Relaxed structures: Pm-3m YPt3(111) on R-3m Bi2Te3(0001)

4 cells of YPt3(111) on 7 of Bi2Te3(0001), with [01-1] along [41-50]; the film is strained by +0.5% and +0.5% in the plane and −0.3% along its normal. The learned potential PET-MAD placed the film on the substrate, for up to three pairs of terminations. DFT then relaxed up to 6 Å on each side of the interface, with the rest of the substrate held and the rest of the film rigid, and the same atoms of each slab alone.

The interface (42 Bi, 60 Pt, 63 Te and 20 Y atoms), relaxed in r2SCAN+rVV10:
185
Lattice="-2.1966 11.4138 0 -8.7864 -7.6092 0 0 0 53.76" pbc="T T F"
Te -8.779 -7.604 6.538
Te -6.583 -3.8 6.538
Te -8.779 0.005 6.538
Te -4.386 0.005 6.538
Te -6.583 3.81 6.538
Te -2.189 3.81 6.538
Te -4.386 7.614 6.538
Bi -8.78 -2.531 8.245
Bi -4.386 -2.531 8.245
Bi -6.583 1.273 8.245
Bi -2.19 1.273 8.245
Bi -8.78 5.078 8.245
Bi -4.386 5.078 8.245
Bi -2.19 8.882 8.245
Te -8.783 -5.069 10.309
Te -6.586 -1.264 10.309
Te -2.193 -1.264 10.309
Te -8.783 2.54 10.309
Te -4.39 2.54 10.309
Te -6.586 6.345 10.309
Te -2.193 6.345 10.309
Bi -6.59 -3.805 12.346
Bi -8.786 0 12.346
Bi -4.393 0 12.346
Bi 0 0 12.346
Bi -6.59 3.805 12.346
Bi -2.197 3.805 12.346
Bi -4.393 7.609 12.346
Te -8.786 -2.536 14.065
Te -4.393 -2.536 14.065
Te -6.59 1.268 14.065
Te -2.197 1.268 14.065
Te -8.786 5.073 14.065
Te -4.393 5.073 14.065
Te -2.197 8.877 14.065
Te -8.786 -5.073 17.077
Te -6.59 -1.268 17.077
Te -2.197 -1.268 17.077
Te -8.786 2.536 17.077
Te -4.393 2.536 17.077
Te -6.59 6.341 17.077
Te -2.197 6.341 17.077
Bi -6.59 -3.805 18.796
Bi -8.786 0 18.796
Bi -4.393 0 18.796
Bi 0 0 18.796
Bi -6.59 3.805 18.796
Bi -2.197 3.805 18.796
Bi -4.393 7.609 18.796
Te -8.786 -2.536 20.834
Te -4.393 -2.536 20.834
Te -6.59 1.268 20.834
Te -2.197 1.268 20.834
Te -8.786 5.073 20.834
Te -4.393 5.073 20.834
Te -2.197 8.877 20.834
Bi -8.786 -5.073 22.873
Bi -6.59 -1.268 22.873
Bi -2.197 -1.268 22.873
Bi -8.786 2.536 22.873
Bi -4.393 2.536 22.873
Bi -6.59 6.341 22.873
Bi -2.197 6.341 22.873
Te -6.59 -3.805 24.592
Te -8.786 0 24.592
Te -4.393 0 24.592
Te 0 0 24.592
Te -6.59 3.805 24.592
Te -2.197 3.805 24.592
Te -4.393 7.609 24.592
Te -8.786 -2.536 27.604
Te -4.393 -2.536 27.604
Te -6.59 1.268 27.604
Te -2.197 1.268 27.604
Te -8.786 5.073 27.604
Te -4.393 5.073 27.604
Te -2.197 8.877 27.604
Bi -8.786 -5.073 29.323
Bi -6.59 -1.268 29.323
Bi -2.197 -1.268 29.323
Bi -8.786 2.536 29.323
Bi -4.393 2.536 29.323
Bi -6.59 6.341 29.323
Bi -2.197 6.341 29.323
Te -4.443 -0.073 31.292
Te -8.756 0.05 31.315
Te -6.559 3.842 31.331
Te -6.541 -3.794 31.42
Te -2.229 3.828 31.391
Te -4.372 7.586 31.36
Te -2.235 11.309 31.475
Bi -2.394 1.341 33.049
Bi -8.654 -2.445 33.197
Bi -8.816 4.976 33.161
Bi -6.564 1.312 33.45
Bi -4.716 5.421 33.635
Bi -2.388 8.449 33.691
Te -8.919 -5.063 34.623
Bi -5.285 8.225 35.042
Te -6.709 -1.075 35.213
Te -8.732 2.479 35.152
Te -4.449 2.596 35.273
Te -2.122 5.826 35.504
Te -1.395 -0.468 35.832
Te -5.841 -4.643 35.883
Y -10.128 0.6 37.602
Y -5.792 4.398 37.607
Pt -4.094 9.082 37.62
Y -9.094 -5.106 37.685
Y -4.674 -1.274 37.653
Pt -7.456 -0.425 37.692
Pt -5.18 1.576 37.715
Pt -7.997 2.546 37.718
Pt -3.04 3.451 37.729
Pt -3.597 6.289 37.683
Pt -6.199 7.277 37.666
Pt -6.92 -3.177 37.766
Pt -9.587 -2.276 37.755
Pt -2.557 0.697 37.806
Pt -10.673 3.452 37.806
Pt -8.576 5.252 37.839
Pt -3.585 -2.572 40.027
Pt -6.311 -1.62 40.047
Pt -9.066 -0.633 40.024
Y -6.873 1.23 40.037
Pt -5.229 5.976 40.008
Pt -3.025 7.919 40.014
Pt -7.988 -6.37 40.087
Y -5.765 -4.473 40.065
Pt -8.53 -3.526 40.059
Y -1.406 -0.669 40.064
Pt -4.159 0.266 40.055
Pt -9.636 2.154 40.057
Pt -1.937 2.207 40.076
Pt -4.698 3.163 40.056
Pt -7.396 4.069 40.053
Y -2.486 5.059 40.054
Pt -7.429 -4.786 42.394
Pt -5.232 -2.884 42.394
Y -7.978 -1.933 42.394
Pt -3.036 -0.982 42.394
Pt -5.781 -0.03 42.394
Pt -8.527 0.921 42.394
Pt -0.839 0.921 42.394
Y -3.585 1.872 42.394
Pt -6.33 2.823 42.394
Y -9.076 3.774 42.394
Pt -1.388 3.774 42.394
Pt -4.134 4.725 42.394
Pt -6.88 5.676 42.394
Pt -1.937 6.628 42.394
Y -4.683 7.579 42.394
Pt -2.486 9.481 42.394
Y -9.078 -5.102 44.727
Pt -6.866 -3.218 44.733
Pt -9.65 -2.253 44.733
Y -4.685 -1.298 44.727
Pt -7.424 -0.324 44.732
Y -10.176 0.605 44.727
Pt -2.473 0.586 44.733
Pt -5.257 1.551 44.733
Pt -7.965 2.488 44.733
Pt -10.748 3.454 44.733
Pt -3.031 3.48 44.732
Y -5.783 4.409 44.727
Pt -8.522 5.382 44.732
Pt -3.571 6.293 44.733
Pt -6.355 7.258 44.733
Pt -4.129 9.187 44.732
Pt -7.992 -6.36 47.027
Pt -8.534 -3.529 47.028
Pt -3.599 -2.555 47.027
Pt -6.32 -1.613 47.029
Pt -9.09 -0.653 47.027
Pt -4.141 0.275 47.028
Pt -9.633 2.178 47.028
Pt -1.927 2.191 47.029
Pt -4.697 3.152 47.027
Pt -7.418 4.094 47.029
Pt -5.24 5.982 47.028
Pt -3.025 7.898 47.029
Y -5.787 -4.47 47.241
Y -1.393 -0.665 47.241
Y -6.885 1.237 47.241
Y -2.492 5.041 47.241

The strained slab of Pm-3m YPt3(111) alone (60 Pt and 20 Y atoms), relaxed in r2SCAN+rVV10:
80
Lattice="-2.1966 11.4138 0 -8.7864 -7.6092 0 0 0 23.04" pbc="T T F"
Y -9.208 -5.192 6.707
Y -4.815 -1.387 6.707
Y -10.307 0.515 6.707
Y -5.913 4.32 6.707
Pt -7.005 -3.296 6.905
Pt -9.765 -2.34 6.905
Pt -7.555 -0.42 6.903
Pt -2.612 0.509 6.905
Pt -5.372 1.465 6.905
Pt -8.104 2.411 6.905
Pt -10.864 3.367 6.905
Pt -3.162 3.385 6.903
Pt -8.653 5.287 6.903
Pt -3.71 6.216 6.905
Pt -6.47 7.172 6.905
Pt -4.26 9.092 6.903
Pt -8.12 -6.44 9.178
Y -5.91 -4.552 9.183
Pt -8.663 -3.622 9.174
Pt -3.727 -2.636 9.178
Pt -6.44 -1.696 9.178
Pt -9.219 -0.733 9.178
Y -1.517 -0.747 9.183
Pt -4.27 0.183 9.174
Y -7.008 1.155 9.183
Pt -9.762 2.085 9.174
Pt -2.047 2.109 9.178
Pt -4.826 3.071 9.178
Pt -7.539 4.011 9.178
Y -2.615 4.96 9.183
Pt -5.368 5.89 9.174
Pt -3.145 7.816 9.178
Pt -7.556 -4.866 11.521
Pt -5.36 -2.963 11.521
Y -8.105 -2.012 11.521
Pt -3.163 -1.061 11.521
Pt -5.909 -0.11 11.521
Pt -8.655 0.841 11.521
Pt -0.966 0.841 11.521
Y -3.712 1.792 11.521
Pt -6.458 2.744 11.521
Y -9.204 3.695 11.521
Pt -1.516 3.695 11.521
Pt -4.261 4.646 11.521
Pt -7.007 5.597 11.521
Pt -2.065 6.548 11.521
Y -4.81 7.499 11.521
Pt -2.614 9.402 11.521
Y -9.206 -5.182 13.854
Pt -6.994 -3.298 13.859
Pt -9.777 -2.333 13.86
Y -4.812 -1.377 13.854
Pt -7.551 -0.404 13.859
Y -10.304 0.525 13.854
Pt -2.601 0.507 13.859
Pt -5.384 1.472 13.86
Pt -8.092 2.409 13.859
Pt -10.876 3.374 13.86
Pt -3.158 3.401 13.859
Y -5.911 4.33 13.854
Pt -8.65 5.303 13.859
Pt -3.699 6.214 13.859
Pt -6.482 7.179 13.86
Pt -4.257 9.108 13.859
Pt -8.12 -6.439 16.154
Pt -8.662 -3.609 16.155
Pt -3.726 -2.635 16.154
Pt -6.448 -1.693 16.155
Pt -9.218 -0.732 16.154
Pt -4.269 0.196 16.155
Pt -9.76 2.098 16.155
Pt -2.054 2.112 16.155
Pt -4.825 3.073 16.154
Pt -7.546 4.014 16.155
Pt -5.367 5.903 16.155
Pt -3.153 7.819 16.155
Y -5.914 -4.549 16.367
Y -1.521 -0.745 16.367
Y -7.012 1.157 16.367
Y -2.619 4.962 16.367
